Relaxed structures from a DFT study of Sb on Ge's site at the perfect screw dislocation in Ge (Fd-3m)

They can include metastable forms and reference structures, such as a clean host or a free molecule. Learned potentials proposed many of the starting structures, and made any amorphous part.

The defect in the dipole's cell (Ge575Sb, net moment 1 μB), relaxed in r2SCAN:
576
Lattice="21.2816 -19.7002 2.0054 20.7081 19.7002 -2.014 0 0 16.0607" pbc="T T T"
Ge 30.173 10.254 -1
Ge 27.838 9.485 -0.771
Ge 13.869 6.899 -0.657
Ge 13.877 9.357 -0.721
Ge 25.521 6.201 -0.564
Ge 16.193 10.201 -0.58
Ge 23.177 10.288 -0.565
Ge 25.49 13.592 -0.604
Ge 18.556 6.137 -0.488
Ge 20.869 6.983 -0.477
Ge 20.86 9.443 -0.52
Ge 16.195 12.661 -0.547
Ge 23.17 12.749 -0.512
Ge 18.508 13.506 -0.468
Ge 18.587 3.68 -0.343
Ge 18.486 15.965 -0.329
Ge 20.789 16.824 -0.309
Ge 20.72 19.278 -0.053
Ge 16.447 0.378 -0.035
Ge 40.814 0.404 0.007
Ge 14.19 -0.475 0.051
Ge 5.84 0.473 0.086
Ge 30.063 0.553 0.277
Ge 25.712 -3.67 0.378
Ge 14.114 -2.939 0.373
Ge 5.715 2.921 0.372
Ge 36.072 3.624 0.398
Ge 28.012 -2.8 0.491
Ge 33.757 2.759 0.53
Ge 8.048 3.67 0.625
Ge 11.826 -6.295 0.748
Ge 11.836 -3.876 0.668
Ge 8.046 6.149 0.73
Ge 30.452 -6.984 0.862
Ge 31.351 6.973 0.885
Ge 10.361 9.414 1.01
Ge 31.358 9.434 0.955
Ge 9.473 -6.985 1.087
Ge 10.361 6.948 1.092
Ge 32.779 -6.221 1.221
Ge 32.85 -3.752 1.21
Ge 28.996 6.285 1.216
Ge 12.699 10.183 1.242
Ge 28.981 3.866 1.294
Ge 26.678 10.292 1.289
Ge 7.067 -2.773 1.441
Ge 12.754 2.796 1.405
Ge 15.053 6.103 1.4
Ge 17.367 9.398 1.445
Ge 24.351 9.475 1.424
Ge 26.676 12.76 1.35
Ge 22.042 6.169 1.538
Ge 17.373 6.94 1.493
Ge 24.356 7.016 1.455
Ge 19.683 10.243 1.488
Ge 19.674 12.701 1.534
Ge 15.024 13.476 1.45
Ge 21.986 13.547 1.521
Ge 4.753 -3.64 1.566
Ge 35.143 -2.936 1.588
Ge 26.702 2.931 1.581
Ge 15.072 3.642 1.552
Ge 10.755 -0.567 1.674
Ge 19.76 2.857 1.7
Ge 22.065 3.709 1.676
Ge 21.955 16.004 1.667
Ge 34.979 -0.49 1.873
Ge 26.621 0.469 1.896
Ge 17.539 -0.455 2.034
Ge 24.367 -0.395 1.984
Ge 2.294 0.44 1.989
Ge 12.972 0.369 1.967
Ge 19.839 0.403 1.978
Ge 37.302 0.374 1.992
Ge 6.975 -0.339 2.117
Ge 20.041 -16.841 2.275
Ge 22.346 -15.986 2.295
Ge 22.225 -3.7 2.292
Ge 17.591 -2.911 2.273
Ge 24.527 -2.842 2.328
Ge 22.318 -13.529 2.431
Ge 19.951 -7.003 2.435
Ge 22.265 -6.157 2.444
Ge 15.285 -3.757 2.382
Ge 37.256 2.826 2.355
Ge 4.545 3.741 2.385
Ge 17.655 -12.766 2.476
Ge 24.632 -12.69 2.508
Ge 17.646 -10.305 2.527
Ge 24.625 -10.231 2.539
Ge 19.963 -9.462 2.48
Ge 15.3 -6.213 2.523
Ge 15.335 -13.607 2.57
Ge 26.935 -6.937 2.612
Ge 29.147 -3.7 2.631
Ge 10.625 -2.893 2.614
Ge 12.985 -9.497 2.737
Ge 26.942 -9.393 2.681
Ge 12.988 -7.046 2.742
Ge 32.544 3.642 2.668
Ge 29.279 -6.164 2.813
Ge 9.201 3.008 2.759
Ge 32.544 6.112 2.812
Ge 30.067 0.615 2.929
Ge 9.104 0.598 3.047
Ge 30.175 10.268 3.021
Ge 33.994 -7.062 3.24
Ge 8.3 -6.128 3.166
Ge 30.187 3.022 3.22
Ge 11.55 6.111 3.171
Ge 8.316 -3.654 3.285
Ge 11.552 3.641 3.316
Ge 27.844 7.022 3.289
Ge 13.87 9.392 3.304
Ge 27.845 9.482 3.276
Sb 31.613 -2.882 3.384
Ge 13.874 6.927 3.366
Ge 16.195 10.209 3.437
Ge 23.174 10.28 3.448
Ge 25.485 13.58 3.398
Ge 18.548 6.129 3.525
Ge 25.522 6.206 3.46
Ge 20.863 6.976 3.534
Ge 20.857 9.435 3.492
Ge 16.19 12.667 3.472
Ge 23.168 12.739 3.499
Ge 18.502 13.515 3.55
Ge 36.298 -3.767 3.599
Ge 3.549 -2.836 3.634
Ge 16.264 2.816 3.618
Ge 25.537 3.749 3.586
Ge 38.602 -2.911 3.702
Ge 23.234 2.895 3.705
Ge 18.575 3.669 3.669
Ge 18.48 15.975 3.693
Ge 20.783 16.828 3.712
Ge 27.946 -0.34 3.846
Ge 38.538 -0.453 3.942
Ge 3.381 -0.392 3.986
Ge 21.002 -0.421 4.016
Ge 16.308 0.369 3.987
Ge 23.284 0.44 3.984
Ge 33.996 0.393 4.022
Ge 40.84 0.404 3.992
Ge 20.698 19.281 3.991
Ge 13.989 -0.491 4.1
Ge 5.639 0.46 4.067
Ge 23.522 -16.807 4.274
Ge 18.863 -16.029 4.318
Ge 18.759 -3.733 4.297
Ge 21.063 -2.877 4.27
Ge 21.148 -12.723 4.45
Ge 18.788 -6.19 4.436
Ge 25.719 -3.644 4.405
Ge 14.112 -2.94 4.388
Ge 31.739 -0.398 4.416
Ge 5.712 2.923 4.389
Ge 36.076 3.655 4.429
Ge 18.831 -13.568 4.461
Ge 25.807 -13.503 4.519
Ge 21.137 -10.262 4.49
Ge 23.456 -9.42 4.532
Ge 16.474 -7.03 4.517
Ge 23.447 -6.958 4.478
Ge 28.027 -2.766 4.542
Ge 14.165 -12.787 4.627
Ge 16.479 -9.489 4.552
Ge 25.765 -6.111 4.575
Ge 11.779 -3.688 4.644
Ge 33.758 2.819 4.584
Ge 28.129 -12.688 4.693
Ge 14.164 -10.331 4.693
Ge 28.127 -10.23 4.706
Ge 11.781 -6.167 4.749
Ge 7.991 3.859 4.681
Ge 8.001 6.278 4.762
Ge 30.461 -6.99 4.902
Ge 31.357 6.954 4.89
Ge 30.459 -9.452 4.966
Ge 10.367 9.424 5.029
Ge 31.356 9.42 4.965
Ge 9.467 -6.966 5.113
Ge 10.357 6.964 5.101
Ge 32.827 -6.328 5.24
Ge 29.041 6.156 5.248
Ge 12.698 10.198 5.29
Ge 26.659 10.317 5.302
Ge 7.076 -2.815 5.421
Ge 29.037 3.677 5.357
Ge 15.052 6.086 5.412
Ge 24.345 9.474 5.441
Ge 26.659 12.772 5.369
Ge 32.93 -3.917 5.458
Ge 12.764 2.757 5.452
Ge 17.372 6.934 5.509
Ge 24.347 7.015 5.472
Ge 17.368 9.396 5.459
Ge 19.685 10.241 5.501
Ge 19.679 12.702 5.545
Ge 15.026 13.479 5.477
Ge 21.994 13.551 5.533
Ge 4.758 -3.66 5.566
Ge 35.177 -2.928 5.629
Ge 26.705 2.927 5.598
Ge 15.08 3.619 5.571
Ge 22.034 6.172 5.551
Ge 9.073 0.551 5.688
Ge 19.753 2.858 5.711
Ge 22.057 3.714 5.687
Ge 21.966 16.011 5.678
Ge 35.198 -0.466 5.941
Ge 26.827 0.481 5.884
Ge 17.534 -0.458 5.998
Ge 6.857 -0.387 5.981
Ge 24.51 -0.388 5.996
Ge 19.816 0.403 5.965
Ge 37.456 0.382 6.017
Ge 12.855 0.324 6.131
Ge 2.29 0.437 6.057
Ge 20.048 -16.843 6.285
Ge 22.354 -15.994 6.305
Ge 22.237 -3.689 6.314
Ge 17.584 -2.912 6.279
Ge 22.327 -13.534 6.444
Ge 15.28 -3.762 6.401
Ge 24.546 -2.836 6.362
Ge 37.283 2.827 6.363
Ge 4.542 3.741 6.398
Ge 17.661 -12.752 6.495
Ge 24.641 -12.692 6.524
Ge 17.651 -10.293 6.545
Ge 19.968 -9.453 6.499
Ge 19.958 -6.994 6.454
Ge 15.3 -6.219 6.529
Ge 22.273 -6.148 6.462
Ge 15.343 -13.586 6.599
Ge 24.631 -10.233 6.554
Ge 26.947 -6.951 6.624
Ge 9.202 2.875 6.626
Ge 12.978 -9.497 6.72
Ge 26.957 -9.418 6.69
Ge 12.978 -7.037 6.705
Ge 29.276 -3.669 6.661
Ge 32.508 3.644 6.719
Ge 29.272 -6.137 6.832
Ge 10.626 -3.021 6.777
Ge 32.524 6.118 6.838
Ge 31.739 -0.606 7.03
Ge 30.172 10.254 7.03
Ge 10.726 -0.612 7.062
Ge 8.279 -6.125 7.191
Ge 11.53 6.104 7.178
Ge 33.987 -7.046 7.318
Ge 8.276 -3.656 7.333
Ge 31.613 -3.022 7.281
Ge 11.512 3.632 7.299
Ge 27.833 7.034 7.254
Ge 13.879 9.354 7.313
Ge 27.838 9.484 7.26
Ge 30.197 2.884 7.386
Ge 13.869 6.896 7.374
Ge 25.49 13.592 7.426
Ge 18.556 6.137 7.542
Ge 25.521 6.198 7.466
Ge 20.861 9.443 7.511
Ge 16.194 10.201 7.452
Ge 23.177 10.289 7.465
Ge 16.196 12.661 7.488
Ge 23.17 12.749 7.518
Ge 36.313 -3.765 7.634
Ge 3.571 -2.839 7.639
Ge 16.282 2.823 7.644
Ge 25.532 3.741 7.605
Ge 20.869 6.983 7.553
Ge 18.509 13.507 7.564
Ge 38.608 -2.907 7.736
Ge 23.225 2.894 7.711
Ge 18.587 3.68 7.687
Ge 18.494 15.965 7.709
Ge 20.795 16.824 7.725
Ge 33.876 0.338 7.901
Ge 23.277 0.437 7.948
Ge 38.542 -0.453 8.013
Ge 3.522 -0.391 8.008
Ge 20.977 -0.421 8.004
Ge 27.848 -0.386 8.012
Ge 16.447 0.378 7.995
Ge 40.821 0.408 8.037
Ge 20.724 19.279 7.979
Ge 14.189 -0.476 8.081
Ge 5.84 0.473 8.116
Ge 23.516 -16.805 8.3
Ge 18.878 -16.019 8.33
Ge 18.751 -3.727 8.309
Ge 21.055 -2.875 8.282
Ge 30.054 0.566 8.343
Ge 25.748 -3.662 8.422
Ge 14.113 -2.939 8.403
Ge 5.715 2.921 8.401
Ge 36.078 3.63 8.432
Ge 18.842 -13.562 8.473
Ge 25.81 -13.501 8.543
Ge 21.155 -12.719 8.46
Ge 21.143 -10.262 8.503
Ge 23.459 -9.42 8.546
Ge 16.465 -7.03 8.534
Ge 23.449 -6.961 8.493
Ge 18.779 -6.186 8.45
Ge 14.149 -12.772 8.648
Ge 16.473 -9.489 8.569
Ge 25.768 -6.124 8.588
Ge 28.066 -2.812 8.57
Ge 33.762 2.77 8.567
Ge 14.146 -10.305 8.708
Ge 11.834 -3.876 8.698
Ge 8.047 3.67 8.655
Ge 28.123 -12.665 8.76
Ge 28.126 -10.212 8.752
Ge 11.826 -6.295 8.778
Ge 8.046 6.149 8.76
Ge 30.464 -6.976 8.907
Ge 31.35 6.974 8.916
Ge 30.464 -9.443 8.984
Ge 10.363 9.414 9.041
Ge 31.358 9.435 8.986
Ge 9.473 -6.986 9.117
Ge 10.362 6.948 9.122
Ge 28.996 6.284 9.248
Ge 32.78 -6.174 9.267
Ge 28.982 3.864 9.331
Ge 12.7 10.185 9.27
Ge 26.677 10.292 9.319
Ge 32.795 -3.693 9.393
Ge 12.754 2.795 9.435
Ge 15.054 6.101 9.429
Ge 26.676 12.76 9.381
Ge 7.066 -2.773 9.471
Ge 17.373 6.939 9.523
Ge 24.356 7.016 9.485
Ge 17.368 9.397 9.475
Ge 24.351 9.475 9.454
Ge 19.683 10.242 9.518
Ge 15.019 13.479 9.481
Ge 4.753 -3.64 9.596
Ge 35.125 -2.939 9.634
Ge 26.704 2.925 9.612
Ge 15.072 3.64 9.582
Ge 22.042 6.169 9.567
Ge 19.675 12.7 9.564
Ge 21.987 13.547 9.552
Ge 10.755 -0.568 9.704
Ge 19.759 2.857 9.73
Ge 22.064 3.709 9.705
Ge 21.959 16.004 9.699
Ge 35.003 -0.492 9.924
Ge 26.627 0.462 9.927
Ge 24.371 -0.396 10.015
Ge 2.296 0.44 10.02
Ge 12.972 0.369 9.997
Ge 19.839 0.404 10.007
Ge 37.315 0.378 10.025
Ge 17.539 -0.454 10.063
Ge 6.974 -0.339 10.147
Ge 20.044 -16.837 10.306
Ge 22.349 -15.983 10.326
Ge 22.231 -3.699 10.322
Ge 17.589 -2.911 10.302
Ge 15.284 -3.757 10.412
Ge 24.536 -2.843 10.36
Ge 37.26 2.827 10.388
Ge 4.545 3.741 10.415
Ge 22.322 -13.525 10.462
Ge 17.658 -12.763 10.507
Ge 24.636 -12.685 10.539
Ge 19.965 -9.46 10.51
Ge 19.953 -7.001 10.465
Ge 22.266 -6.156 10.473
Ge 15.338 -13.603 10.601
Ge 17.648 -10.303 10.558
Ge 24.633 -10.225 10.57
Ge 26.954 -6.923 10.645
Ge 15.299 -6.213 10.553
Ge 10.625 -2.893 10.644
Ge 26.949 -9.381 10.712
Ge 29.312 -3.653 10.708
Ge 32.544 3.646 10.701
Ge 12.984 -9.496 10.767
Ge 12.988 -7.046 10.772
Ge 29.292 -6.126 10.846
Ge 9.201 3.008 10.789
Ge 32.545 6.114 10.843
Ge 30.087 0.604 10.973
Ge 9.104 0.598 11.077
Ge 30.175 10.268 11.051
Ge 8.3 -6.128 11.196
Ge 11.55 6.109 11.2
Ge 33.988 -7.061 11.269
Ge 8.316 -3.654 11.315
Ge 30.193 3.013 11.254
Ge 11.553 3.64 11.345
Ge 27.843 7.024 11.32
Ge 13.871 9.388 11.328
Ge 27.845 9.483 11.306
Ge 31.618 -2.894 11.402
Ge 13.875 6.924 11.394
Ge 25.486 13.58 11.429
Ge 25.521 6.206 11.489
Ge 20.857 9.435 11.523
Ge 16.194 10.208 11.466
Ge 23.174 10.279 11.478
Ge 16.189 12.666 11.498
Ge 23.168 12.739 11.53
Ge 36.297 -3.763 11.634
Ge 16.264 2.816 11.648
Ge 25.535 3.75 11.613
Ge 18.548 6.129 11.555
Ge 20.863 6.976 11.564
Ge 18.502 13.514 11.58
Ge 38.601 -2.911 11.735
Ge 3.551 -2.836 11.665
Ge 23.233 2.896 11.735
Ge 18.575 3.669 11.699
Ge 18.482 15.974 11.721
Ge 20.785 16.828 11.742
Ge 27.955 -0.339 11.88
Ge 38.544 -0.454 11.975
Ge 3.382 -0.392 12.017
Ge 21 -0.421 12.045
Ge 16.308 0.37 12.017
Ge 23.282 0.441 12.011
Ge 33.969 0.373 12.048
Ge 40.843 0.404 12.024
Ge 20.698 19.281 12.023
Ge 13.989 -0.492 12.13
Ge 5.639 0.46 12.098
Ge 23.524 -16.807 12.305
Ge 18.866 -16.026 12.349
Ge 18.757 -3.733 12.325
Ge 21.06 -2.876 12.295
Ge 31.752 -0.567 12.329
Ge 25.734 -3.642 12.432
Ge 14.111 -2.94 12.418
Ge 5.713 2.922 12.419
Ge 18.834 -13.566 12.492
Ge 25.808 -13.503 12.549
Ge 21.15 -12.721 12.48
Ge 21.139 -10.261 12.52
Ge 16.473 -7.03 12.547
Ge 23.449 -6.957 12.507
Ge 18.787 -6.19 12.466
Ge 28.047 -2.772 12.549
Ge 36.068 3.646 12.459
Ge 16.479 -9.489 12.582
Ge 23.458 -9.419 12.562
Ge 25.768 -6.109 12.602
Ge 33.75 2.801 12.61
Ge 14.165 -12.786 12.658
Ge 28.129 -12.688 12.723
Ge 14.164 -10.331 12.724
Ge 28.128 -10.231 12.735
Ge 11.779 -3.688 12.674
Ge 7.992 3.858 12.711
Ge 11.781 -6.167 12.78
Ge 8.001 6.277 12.791
Ge 30.465 -6.992 12.92
Ge 31.356 6.955 12.92
Ge 30.458 -9.452 12.995
Ge 31.356 9.421 12.995
Ge 9.467 -6.966 13.144
Ge 10.357 6.962 13.13
Ge 10.365 9.421 13.055
Ge 32.821 -6.304 13.258
Ge 32.843 -3.883 13.331
Ge 29.041 6.157 13.277
Ge 12.698 10.194 13.311
Ge 26.659 10.318 13.332
Ge 29.037 3.678 13.383
Ge 15.052 6.087 13.443
Ge 26.659 12.773 13.4
Ge 7.077 -2.815 13.452
Ge 12.764 2.756 13.481
Ge 17.372 6.934 13.539
Ge 24.347 7.016 13.502
Ge 17.367 9.396 13.488
Ge 24.345 9.474 13.471
Ge 19.685 10.24 13.531
Ge 15.022 13.476 13.503
Ge 4.76 -3.66 13.598
Ge 35.119 -2.943 13.638
Ge 26.703 2.932 13.626
Ge 15.08 3.62 13.601
Ge 22.034 6.173 13.582
Ge 19.679 12.701 13.574
Ge 21.994 13.551 13.563
Ge 9.073 0.551 13.719
Ge 19.752 2.858 13.741
Ge 22.057 3.715 13.716
Ge 21.967 16.011 13.709
Ge 26.82 0.487 13.904
Ge 17.533 -0.458 14.029
Ge 35.189 -0.481 13.958
Ge 6.858 -0.387 14.012
Ge 24.505 -0.386 14.023
Ge 19.815 0.403 13.995
Ge 37.446 0.376 14.042
Ge 2.29 0.437 14.088
Ge 12.855 0.324 14.161
Ge 20.049 -16.843 14.316
Ge 22.354 -15.994 14.336
Ge 22.231 -3.69 14.337
Ge 17.583 -2.912 14.308
Ge 15.28 -3.762 14.431
Ge 24.537 -2.835 14.375
Ge 37.278 2.821 14.391
Ge 4.541 3.739 14.428
Ge 22.326 -13.535 14.475
Ge 17.658 -12.755 14.525
Ge 19.966 -9.455 14.528
Ge 19.956 -6.996 14.484
Ge 22.271 -6.15 14.489
Ge 15.34 -13.594 14.629
Ge 24.641 -12.693 14.553
Ge 17.649 -10.296 14.575
Ge 24.629 -10.235 14.584
Ge 26.943 -6.956 14.649
Ge 15.3 -6.219 14.56
Ge 26.955 -9.421 14.718
Ge 12.978 -7.036 14.736
Ge 29.257 -3.669 14.678
Ge 9.203 2.875 14.657
Ge 32.507 3.641 14.743
Ge 12.978 -9.496 14.751
Ge 29.267 -6.138 14.846
Ge 10.627 -3.021 14.808
Ge 32.524 6.116 14.867
Ge 31.723 -0.608 14.971
Ge 10.726 -0.612 15.093
Ge 8.279 -6.124 15.222
Ge 31.607 -3.02 15.228
Ge 11.53 6.105 15.208
Ge 33.988 -7.052 15.319
Ge 11.513 3.632 15.329
Ge 27.833 7.036 15.282
Ge 8.277 -3.656 15.364
Ge 30.196 2.883 15.411
Ge 36.299 -3.767 15.631
Ge 25.53 3.745 15.633
Ge 3.571 -2.84 15.67
Ge 16.282 2.824 15.674
Ge 23.225 2.895 15.741
Ge 38.597 -2.91 15.756
Ge 33.85 0.327 15.903
Ge 38.531 -0.457 16.04
Ge 3.522 -0.392 16.039
Ge 20.975 -0.421 16.033
Ge 27.837 -0.367 16.036
Ge 23.275 0.438 15.977
Ge 23.516 -16.806 16.331
Ge 18.75 -3.728 16.338
Ge 21.054 -2.875 16.309
Ge 18.874 -16.022 16.359
Ge 18.839 -13.565 16.503
Ge 21.152 -12.722 16.49
Ge 21.139 -10.265 16.533
Ge 23.442 -6.966 16.522
Ge 18.779 -6.187 16.48
Ge 25.808 -13.503 16.573
Ge 16.472 -9.49 16.599
Ge 23.455 -9.424 16.575
Ge 16.464 -7.031 16.564
Ge 25.761 -6.131 16.611
Ge 14.148 -12.774 16.677
Ge 14.145 -10.306 16.738
Ge 28.122 -12.669 16.79
Ge 28.122 -10.216 16.781
Ge 30.461 -9.45 17.011
